Relaxed structures from a DFT study of these cases:
- a Ge dangling bond (backed by three Ge) with added Cl near the interface of HfO2 on Ge(001)
- a Ge dangling bond (backed by three Ge) near the interface of HfO2 on Ge(001)

They can include metastable forms and reference structures, such as a clean host or a free molecule. Learned potentials proposed many of the starting structures, and made any amorphous part.

A periodic cell (ClGe88H3Hf37O86), relaxed in r2SCAN:
215
Lattice="11.3521 0 0 0 11.3521 0 -0.0988 -0.4446 27.7928" pbc="T T T"
Ge 0.344 2.412 0.496
Ge 5.892 7.936 0.501
Ge 11.123 8.756 0.478
Ge 2.662 0.022 0.639
Ge 3.292 5.016 0.598
Ge 8.19 5.519 0.551
Ge 8.796 11.296 0.65
Ge 5.115 3.246 0.807
Ge 9.836 7.026 1.709
Ge 7.098 9.787 1.709
Ge 1.452 4.096 1.905
Ge 4.207 6.893 1.925
Ge 4.199 1.331 1.984
Ge 1.319 9.876 2.01
Ge 10.079 1.384 2.081
Ge 6.993 4.109 2.098
Ge 11.302 5.599 3.168
Ge 5.69 11.201 3.226
Ge 2.791 8.392 3.29
Ge 8.493 8.423 3.259
Ge 2.774 2.697 3.443
Ge 8.517 2.726 3.403
Ge 5.634 5.606 3.471
Ge 0.011 11.255 3.524
Ge 7.079 1.247 4.726
Ge 9.933 4.225 4.737
Ge 1.364 6.961 4.685
Ge 4.248 9.827 4.703
Ge 4.21 4.135 4.811
Ge 7.088 7.06 4.779
Ge 9.873 9.799 4.78
Ge 1.416 1.326 4.909
Ge 5.67 2.7 6.149
Ge 11.323 8.376 6.141
Ge 11.32 2.792 6.215
Ge 2.779 5.577 6.154
Ge 8.506 5.628 6.175
Ge 5.652 8.449 6.185
Ge 2.87 11.232 6.214
Ge 8.476 11.232 6.184
Ge 7.074 4.159 7.55
Ge 4.285 1.319 7.627
Ge 9.882 1.334 7.585
Ge 1.404 4.2 7.63
Ge 4.198 7.003 7.56
Ge 9.923 7.016 7.627
Ge 1.391 9.798 7.56
Ge 7.077 9.85 7.625
Ge -0.031 -0.115 8.958
Ge 2.847 2.765 9.009
Ge 8.492 2.781 8.998
Ge -0.016 5.606 9.043
Ge 5.626 5.575 8.956
Ge 2.782 8.394 9
Ge 8.519 8.461 9.044
Ge 5.695 -0.089 9.052
Ge 1.387 1.314 10.337
Ge 7.117 1.363 10.443
Ge 9.936 4.167 10.432
Ge 7.051 7.002 10.354
Ge 4.219 9.815 10.371
Ge 4.236 4.206 10.463
Ge 1.356 7.041 10.491
Ge 9.946 9.883 10.503
Ge 2.796 -0.098 11.725
Ge 0.008 2.689 11.802
Ge 5.682 2.76 11.842
Ge 8.51 5.654 11.769
Ge 5.612 8.382 11.773
Ge 8.59 0.037 11.911
Ge 2.727 5.575 11.883
Ge -0.004 8.478 11.993
Ge 4.135 1.354 13.131
Ge 7.042 9.918 13.074
Ge 7.268 4.088 13.18
Ge 1.301 4.135 13.284
Ge 4.167 6.984 13.251
Ge 1.486 9.959 13.342
Ge 10.069 1.372 13.45
Ge 9.885 7.001 13.351
Ge 5.866 5.653 14.31
Ge 5.487 -0.158 14.422
Ge 10.818 5.107 14.543
Ge 8.183 8.367 14.537
Ge 2.663 2.594 14.632
Ge 9.125 3.306 14.647
Ge 3.161 8.747 14.636
O 6.754 7.234 14.706
Ge 0.358 0.171 14.929
O 4.364 10.022 15.231
H 6.279 0.515 15.558
O 1.588 1.408 15.587
O 3.819 3.225 15.727
O 5.803 5.263 16.037
H 11.27 5.382 15.965
O 2.531 8.527 16.239
O 2.948 5.774 16.276
O 8.012 8.828 16.251
O 10.941 10.847 16.324
O 8.74 3.032 16.362
O 8.427 5.947 16.679
Hf 6.566 7.142 16.862
O 11.263 7.966 17.061
O 4.929 8.089 17.176
O 4.247 0.61 17.336
Hf 4.005 4.499 17.362
Hf 1.775 6.945 17.427
O 8.016 0.559 17.498
O 5.775 3.067 17.486
Hf 7.489 4.199 17.496
Hf 4 9.837 17.524
O 2.041 10.632 17.595
Hf 2.327 1.251 17.94
O 2.288 3.311 17.888
O 0.223 5.668 17.905
Hf 6.135 1.148 17.951
Hf 0.201 9.766 18.051
Hf 8.116 9.885 18.13
O 6.064 10.312 18.148
Hf 9.784 6.8 18.201
O 5.81 5.659 18.368
O 7.601 7.743 18.523
O 0.428 1.304 18.644
Hf 9.671 1.612 18.56
O 2.806 5.66 18.803
O 9.834 10.944 18.766
O 1.794 8.341 18.919
O 8.007 2.766 19.018
O 10.442 3.537 18.982
O 8.283 5.29 18.988
O 9.832 8.696 18.991
Hf 0.969 4.225 19.148
O 3.937 9.881 19.545
O 5.716 0.972 19.857
O 2.811 1.093 19.891
O 4.203 3.734 19.908
Hf 6.759 6.457 19.947
O 10.173 6.237 20.108
O 7.734 10.205 20.105
O 0.532 10.304 20.078
Hf 9.1 4.132 20.487
O 5.965 8.187 20.533
Hf 5.705 10.252 20.56
O 10.017 1.4 20.675
O 1.19 2.929 20.747
Hf 2.389 9.116 20.737
Hf 3.38 5.434 20.791
Hf 9.642 10.173 20.85
Hf 0.858 0.909 20.913
Hf 4.418 2.084 20.938
O 1.271 5.442 20.875
O 3.335 7.375 21.278
O 7.809 5.465 21.365
O 5.336 5.783 21.473
O 10.466 4.452 21.924
Hf 10.904 6.669 21.912
O 9.462 8.443 21.881
O 8.133 3.068 22.05
O 0.859 8.28 22.027
O 4.171 9.569 22.013
O 1.964 10.831 22.062
O 5.397 0.326 22.241
O 8.347 -0.05 22.345
O 10.83 -0.343 22.356
Hf 5.115 7.755 22.398
O 3.164 1.762 22.477
Hf 0.949 3.96 22.522
O 3.002 4.413 22.516
O 5.321 3.09 22.581
Hf 9.379 1.586 22.747
Hf 6.742 4.489 22.799
O 6.716 9.185 22.788
O 0.262 1.971 22.987
Hf 3.601 -0.118 23.34
O 9.55 6.443 23.445
O 6.745 6.699 23.377
Hf 0.639 9.73 23.436
O 0.784 5.844 23.486
Hf 6.761 -0.297 23.728
Hf 8.376 8.17 23.675
Hf 3.716 3.219 23.963
O 2.526 9.671 24.207
O 7.498 1.547 24.347
O 4.588 7.504 24.338
O 10.37 8.928 24.441
O 9.758 3.458 24.526
O 1.655 3.626 24.565
O 9.887 0.983 24.73
O 7.421 4.584 24.706
O 4.871 4.739 24.672
O 5 10.543 24.689
O 2.805 1.33 24.828
O 8.079 9.925 24.876
Hf 0.778 1.671 24.98
Hf 9.351 5.408 25.128
O 0.482 -0.373 25.155
Hf 6.067 6.286 25.272
Hf 1.443 5.703 25.397
O 8.087 7.041 25.505
Hf 3.647 8.817 25.618
Hf 9.867 10.496 25.614
Hf 8.665 2.356 25.75
O 2.207 7.464 25.842
O 11.036 5.733 26.177
Cl 5.779 2.195 26.599
O 10.998 2.306 26.668
O 5.254 7.795 26.659
O 2.691 4.753 26.755
O 8.631 0.48 26.958
O 8.695 4.136 26.986
H 0.379 7.952 26.976
O 3.355 9.949 27.259
O 6.694 6.015 27.635
O 9.921 9.685 27.618
O 1.473 0.799 27.687

A periodic cell (ClGe88H3Hf37O86), relaxed in HSE06:
215
Lattice="11.3521 0 0 0 11.3521 0 -0.0988 -0.4446 27.7928" pbc="T T T"
Ge 0.35 2.398 0.507
Ge 5.891 7.933 0.504
Ge 11.123 8.743 0.496
Ge 2.665 0.008 0.645
Ge 3.281 5.015 0.617
Ge 8.187 5.515 0.553
Ge 8.808 11.27 0.655
Ge 5.107 3.246 0.82
Ge 9.834 7.012 1.721
Ge 7.1 9.777 1.717
Ge 1.451 4.081 1.922
Ge 4.213 6.886 1.936
Ge 4.197 1.322 1.991
Ge 1.322 9.868 2.021
Ge 10.081 1.37 2.087
Ge 6.991 4.106 2.103
Ge 11.301 5.59 3.175
Ge 5.694 11.196 3.228
Ge 2.793 8.383 3.296
Ge 8.491 8.412 3.265
Ge 8.517 2.719 3.401
Ge 2.775 2.685 3.453
Ge 5.637 5.601 3.48
Ge 0.015 11.249 3.534
Ge 7.08 1.242 4.726
Ge 9.931 4.218 4.739
Ge 1.364 6.953 4.686
Ge 4.25 9.822 4.704
Ge 4.211 4.128 4.814
Ge 7.088 7.055 4.787
Ge 9.873 9.792 4.782
Ge 1.416 1.32 4.92
Ge 5.671 2.693 6.149
Ge 11.324 8.369 6.141
Ge 11.318 2.789 6.218
Ge 2.779 5.571 6.153
Ge 8.507 5.622 6.178
Ge 5.651 8.447 6.188
Ge 2.874 11.225 6.218
Ge 8.477 11.229 6.182
Ge 7.073 4.155 7.549
Ge 4.286 1.316 7.628
Ge 9.88 1.331 7.584
Ge 1.404 4.197 7.628
Ge 4.196 7.001 7.558
Ge 9.924 7.012 7.628
Ge 1.391 9.792 7.559
Ge 7.077 9.85 7.622
Ge 5.624 5.573 8.95
Ge -0.032 -0.118 8.953
Ge 2.846 2.763 9.005
Ge 8.491 2.779 8.996
Ge -0.013 5.604 9.042
Ge 2.782 8.391 9
Ge 8.519 8.463 9.038
Ge 5.696 -0.091 9.052
Ge 1.386 1.311 10.331
Ge 7.048 7.006 10.34
Ge 7.117 1.36 10.44
Ge 9.936 4.166 10.426
Ge 4.219 9.813 10.368
Ge 4.231 4.207 10.455
Ge 1.356 7.04 10.491
Ge 9.946 9.883 10.498
Ge 2.796 -0.1 11.72
Ge 8.511 5.665 11.75
Ge 0.005 2.685 11.794
Ge 5.675 2.76 11.828
Ge 5.612 8.38 11.767
Ge 8.592 0.037 11.907
Ge 2.728 5.575 11.883
Ge -0.003 8.481 11.986
Ge 4.134 1.358 13.124
Ge 7.258 4.101 13.143
Ge 7.041 9.917 13.065
Ge 4.167 6.989 13.249
Ge 1.297 4.131 13.273
Ge 9.881 7.008 13.338
Ge 1.482 9.96 13.338
Ge 10.065 1.374 13.444
Ge 5.873 5.662 14.303
Ge 5.481 -0.162 14.411
Ge 10.805 5.103 14.52
Ge 8.184 8.371 14.532
Ge 2.654 2.59 14.626
Ge 9.097 3.316 14.607
Ge 3.157 8.748 14.64
O 6.766 7.233 14.695
Ge 0.357 0.17 14.922
O 4.352 10.029 15.212
H 6.284 0.504 15.544
O 1.582 1.406 15.564
O 3.796 3.23 15.722
H 11.255 5.372 15.945
O 5.809 5.266 16.022
O 2.538 8.523 16.242
O 8.021 8.834 16.24
O 8.672 3.058 16.301
O 2.945 5.778 16.28
O 10.962 10.826 16.31
O 8.429 5.961 16.683
Hf 6.577 7.146 16.851
O 11.269 7.958 17.066
O 4.952 8.115 17.147
O 4.249 0.613 17.339
Hf 3.996 4.495 17.35
Hf 1.772 6.943 17.431
O 8.02 0.568 17.521
O 5.768 3.074 17.491
Hf 7.479 4.208 17.492
Hf 4.009 9.845 17.518
O 2.048 10.634 17.601
O 2.29 3.304 17.895
O 0.224 5.662 17.904
Hf 2.33 1.247 17.954
Hf 6.136 1.156 17.956
Hf 0.207 9.76 18.053
Hf 8.121 9.886 18.133
Hf 9.788 6.796 18.199
O 6.067 10.327 18.16
O 5.819 5.67 18.352
O 7.596 7.755 18.515
Hf 9.673 1.606 18.603
O 0.43 1.301 18.657
O 2.802 5.651 18.804
O 9.842 10.936 18.763
O 1.788 8.339 18.921
O 8.014 2.786 19.01
O 10.444 3.532 18.987
O 8.284 5.305 18.982
O 9.83 8.694 18.981
Hf 0.973 4.225 19.151
O 3.94 9.869 19.536
O 5.712 0.982 19.858
O 2.812 1.094 19.9
O 4.2 3.738 19.924
Hf 6.759 6.469 19.937
O 10.177 6.232 20.11
O 7.741 10.214 20.104
O 0.531 10.301 20.081
Hf 9.107 4.159 20.482
O 5.976 8.197 20.541
Hf 5.706 10.26 20.546
O 10.012 1.383 20.682
Hf 2.393 9.115 20.734
O 1.181 2.926 20.751
Hf 3.381 5.437 20.794
Hf 0.859 0.905 20.914
Hf 4.422 2.09 20.949
O 1.277 5.434 20.877
Hf 9.647 10.178 20.854
O 3.342 7.379 21.282
O 7.804 5.476 21.352
O 5.339 5.795 21.46
O 10.47 4.466 21.926
Hf 10.906 6.672 21.918
O 9.475 8.45 21.887
O 8.147 3.085 22.047
O 0.867 8.283 22.029
O 4.177 9.578 22.002
O 1.968 10.829 22.062
O 5.406 0.326 22.239
O 10.839 -0.336 22.355
O 8.355 -0.042 22.353
Hf 5.12 7.764 22.395
O 3.175 1.759 22.484
Hf 0.95 3.966 22.52
O 3.002 4.411 22.515
O 5.323 3.102 22.587
Hf 9.379 1.596 22.762
Hf 6.747 4.502 22.786
O 6.724 9.185 22.803
O 0.256 1.983 22.996
Hf 3.61 -0.121 23.337
O 9.548 6.448 23.448
O 6.736 6.7 23.369
Hf 0.646 9.735 23.432
O 0.783 5.844 23.485
Hf 6.77 -0.298 23.728
Hf 8.382 8.173 23.678
Hf 3.715 3.224 23.965
O 2.532 9.677 24.208
O 4.598 7.517 24.339
O 7.516 1.543 24.362
O 10.377 8.935 24.441
O 9.736 3.453 24.537
O 1.656 3.633 24.566
O 9.898 0.983 24.74
O 7.403 4.608 24.694
O 4.848 4.742 24.698
O 5.004 10.555 24.686
O 2.806 1.344 24.827
O 8.091 9.928 24.876
Hf 0.784 1.672 24.98
Hf 9.334 5.406 25.125
O 0.487 -0.37 25.151
Hf 6.061 6.289 25.265
Hf 1.434 5.705 25.402
O 8.077 7.045 25.496
Hf 3.644 8.813 25.62
Hf 9.876 10.491 25.617
Hf 8.682 2.337 25.77
O 2.204 7.466 25.829
O 11.02 5.741 26.163
Cl 5.78 2.179 26.631
O 11.009 2.294 26.681
O 5.245 7.784 26.669
O 2.649 4.776 26.793
O 8.641 0.457 26.97
O 8.682 4.136 26.984
H 0.392 7.924 27.005
O 3.355 9.938 27.267
O 9.927 9.664 27.623
O 1.472 0.783 27.714
O 6.708 6.029 27.653

A periodic cell (Ge88H4Hf37O86), relaxed in r2SCAN:
215
Lattice="11.3521 0 0 0 11.3521 0 -0.0988 -0.4446 27.7928" pbc="T T T"
Ge 0.319 2.407 0.477
Ge 8.134 5.494 0.54
Ge 5.848 7.926 0.5
Ge 11.119 8.713 0.476
Ge 2.628 0.024 0.633
Ge 5.098 3.202 0.64
Ge 3.27 4.956 0.621
Ge 8.817 11.215 0.708
Ge 9.82 6.985 1.69
Ge 7.075 9.753 1.721
Ge 4.194 1.352 1.933
Ge 1.44 4.058 1.936
Ge 4.174 6.862 1.919
Ge 6.912 4.061 2.039
Ge 1.298 9.867 2.005
Ge 10.08 1.366 2.087
Ge 11.288 5.577 3.166
Ge 5.666 11.206 3.197
Ge 2.779 8.385 3.278
Ge 8.482 8.387 3.251
Ge 2.771 2.655 3.443
Ge 8.484 2.724 3.361
Ge 5.622 5.581 3.447
Ge 0.011 11.244 3.534
Ge 7.068 1.242 4.702
Ge 9.91 4.207 4.717
Ge 1.354 6.953 4.671
Ge 4.242 9.824 4.684
Ge 4.2 4.12 4.795
Ge 7.077 7.029 4.765
Ge 9.862 9.783 4.766
Ge 1.42 1.305 4.919
Ge 5.671 2.698 6.135
Ge 2.779 5.573 6.135
Ge 11.322 8.372 6.129
Ge 11.315 2.786 6.196
Ge 8.505 5.618 6.167
Ge 5.653 8.445 6.161
Ge 2.877 11.219 6.217
Ge 8.472 11.231 6.16
Ge 7.076 4.156 7.541
Ge 4.202 7.003 7.54
Ge 4.294 1.319 7.617
Ge 9.884 1.33 7.567
Ge 1.404 4.199 7.607
Ge 9.927 7.012 7.614
Ge 1.395 9.789 7.554
Ge 7.082 9.849 7.601
Ge -0.02 -0.11 8.944
Ge 5.636 5.586 8.941
Ge 5.712 -0.086 9.035
Ge 2.856 2.775 8.989
Ge 8.504 2.785 8.983
Ge 0.001 5.613 9.028
Ge 2.798 8.395 8.99
Ge 8.53 8.471 9.023
Ge 1.405 1.321 10.317
Ge 7.062 7.022 10.335
Ge 7.134 1.367 10.427
Ge 4.244 4.221 10.445
Ge 9.954 4.176 10.412
Ge 4.241 9.821 10.354
Ge 1.377 7.045 10.482
Ge 9.961 9.889 10.489
Ge 2.832 -0.079 11.703
Ge 8.535 5.683 11.737
Ge 0.033 2.702 11.781
Ge 5.697 2.775 11.813
Ge 5.633 8.399 11.77
Ge 8.61 0.046 11.897
Ge 2.756 5.596 11.884
Ge 0.028 8.495 11.977
Ge 4.168 1.37 13.12
Ge 7.284 4.117 13.127
Ge 7.057 9.944 13.075
Ge 1.327 4.146 13.265
Ge 4.192 7.015 13.266
Ge 9.914 7.021 13.331
Ge 1.535 9.977 13.318
Ge 10.095 1.386 13.425
Ge 5.908 5.678 14.296
Ge 5.519 -0.121 14.439
Ge 10.835 5.115 14.512
Ge 8.224 8.4 14.523
Ge 2.698 2.613 14.618
Ge 9.129 3.328 14.584
O 6.796 7.261 14.703
Ge 3.207 8.799 14.661
Ge 0.417 0.199 14.881
O 4.39 10.081 15.271
H 6.304 0.569 15.567
O 1.633 1.426 15.576
O 3.844 3.234 15.733
H 11.291 5.379 15.934
O 5.88 5.269 16.026
O 8.063 8.869 16.244
O 8.696 3.069 16.283
O 3.031 5.8 16.27
O 2.572 8.546 16.253
O 11.036 10.822 16.266
O 8.491 5.994 16.664
Hf 6.622 7.168 16.849
O -0.03 7.959 17.041
O 5.011 8.153 17.177
O 4.327 0.663 17.444
Hf 4.049 4.504 17.36
Hf 1.849 6.951 17.419
O 8.07 0.593 17.533
O 5.789 3.1 17.515
Hf 7.505 4.225 17.45
Hf 4.089 9.88 17.61
O 2.123 10.666 17.599
O 2.325 3.328 17.904
O 0.285 5.671 17.881
Hf 2.396 1.278 17.965
Hf 0.297 9.765 17.972
Hf 6.22 1.215 18.082
Hf 8.136 9.911 18.115
Hf 9.854 6.763 18.179
O 6.149 10.374 18.176
O 5.834 5.704 18.35
O 7.653 7.787 18.519
Hf 9.716 1.597 18.595
O 0.474 1.305 18.661
O 9.918 10.898 18.678
O 2.849 5.656 18.809
O 10.458 3.543 18.92
O 8.303 5.309 18.948
O 1.913 8.368 18.884
O 8.009 2.77 18.978
O 9.961 8.628 19.038
Hf 0.986 4.231 19.15
O 4.045 9.923 19.628
O 2.829 1.091 19.928
Hf 6.786 6.51 19.925
O 5.788 0.975 19.988
O 4.224 3.706 19.978
O 0.598 10.295 20.025
O 10.233 6.141 20.091
O 7.879 10.231 20.157
Hf 9.119 4.149 20.439
O 5.988 8.222 20.544
O 10.024 1.477 20.653
O 1.191 2.917 20.749
Hf 2.438 9.139 20.729
Hf 9.816 9.942 20.71
Hf 5.84 10.286 20.747
Hf 3.4 5.423 20.803
Hf 0.868 0.91 20.886
O 1.296 5.412 20.882
Hf 4.417 2.065 21.033
O 7.867 5.539 21.319
O 3.333 7.379 21.273
O 5.362 5.799 21.441
O 10.472 4.365 21.927
Hf 10.883 6.619 21.933
O 9.399 8.345 21.854
O 8.086 3.124 21.991
O 0.778 8.297 21.966
O 4.128 9.579 22.07
O 1.909 10.838 22.077
O 10.712 10.963 22.266
O 5.312 0.36 22.37
Hf 5.092 7.781 22.398
O 3.109 1.778 22.531
Hf 0.983 3.934 22.527
O 8.065 0.331 22.565
O 3.021 4.45 22.563
Hf 9.416 1.701 22.704
O 5.306 3.149 22.658
Hf 6.759 4.542 22.707
O 6.669 9.29 22.74
O 0.277 1.931 23.052
Hf 3.533 -0.129 23.385
O 9.498 6.399 23.442
O 6.697 6.751 23.353
Hf 0.563 9.731 23.404
O 0.754 5.82 23.465
Hf 8.312 8.154 23.661
Hf 6.68 -0.2 23.926
Hf 3.719 3.253 24.034
O 2.414 9.661 24.227
O 4.525 7.474 24.319
O 9.487 3.358 24.431
O 10.298 8.927 24.403
O 1.637 3.626 24.575
O 7.248 4.647 24.64
O 9.604 0.909 24.682
O 4.87 10.455 24.745
O 2.843 1.352 24.92
O 7.986 9.87 24.908
O 6.952 1.525 25.012
Hf 0.852 1.662 25.037
O 4.684 4.733 24.962
O 0.366 -0.323 25.089
Hf 9.228 5.342 25.1
Hf 5.985 6.286 25.279
Hf 1.368 5.681 25.419
O 8.034 7.016 25.485
Hf 3.591 8.804 25.612
Hf 9.779 10.476 25.605
Hf 8.561 2.247 25.834
O 2.144 7.434 25.827
O 10.919 5.679 26.116
O 10.969 2.29 26.634
O 5.198 7.796 26.66
O 8.564 4.084 26.944
O 2.445 4.736 26.87
O 8.632 0.423 27.034
H 5.487 2.354 27.033
H 0.398 7.905 26.985
O 3.275 9.914 27.254
O 1.44 0.792 27.635
O 6.661 6.021 27.621
O 9.909 9.627 27.61
